Relaxed crystal structures

Ba2ErSbO6 (Fm-3m), relaxed in HSE06:
{"group": "Fm-3m", "cell": {"a": 8.38}, "sites": [["Ba", "8c", 0.25, 0.25, 0.25], ["Er", "4a", 0, 0, 0], ["Sb", "4b", 0.5, 0.5, 0.5], ["O", "24e", 0.2631, 0, 0]]}

BaSiTeO6 (P312), relaxed in HSE06:
{"group": "P312", "cell": {"a": 4.97, "c": 5.841}, "sites": [["Ba", "1a", 0, 0, 0], ["Si", "1d", "1/3", "2/3", 0.5], ["Te", "1f", "2/3", "1/3", 0.5], ["O", "6l", 0.0174, 0.3961, 0.6787]]}

Ba5SrO6 (C2/m), relaxed in HSE06:
{"group": "C2/m", "cell": {"a": 6.705, "b": 11.616, "c": 6.695, "beta": 109.48}, "sites": [["Ba", "2a", 0, 0, 0], ["Ba", "4g", 0, 0.3358, 0], ["Ba", "4h", 0, 0.1673, 0.5], ["Sr", "2d", 0, 0.5, 0.5], ["O", "4i", 0.2604, 0, 0.7457], ["O", "8j", 0.242, 0.3394, 0.7444]]}

Ba3V2O8 (R-3m), relaxed in HSE06:
{"group": "R-3m", "cell": {"a": 5.806, "c": 21.255}, "sites": [["Ba", "3a", 0, 0, 0], ["Ba", "6c", 0, 0, 0.2052], ["V", "6c", 0, 0, 0.407], ["O", "6c", 0, 0, 0.3279], ["O", "18h", 0.1598, 0.8402, 0.5662]]}

BaSr2O3 (P-3m1), relaxed in HSE06:
{"group": "P-3m1", "cell": {"a": 3.729, "c": 9.179}, "sites": [["Ba", "1a", 0, 0, 0], ["Sr", "2d", "1/3", "2/3", 0.34], ["O", "1b", 0, 0, 0.5], ["O", "2d", "1/3", "2/3", 0.8198]]}

BaSr2O3 (Immm), relaxed in HSE06:
{"group": "Immm", "cell": {"a": 3.722, "b": 5.294, "c": 11.248}, "sites": [["Ba", "2a", 0, 0, 0], ["Sr", "4i", 0, 0, 0.3313], ["O", "2d", 0.5, 0, 0.5], ["O", "4j", 0.5, 0, 0.1778]]}
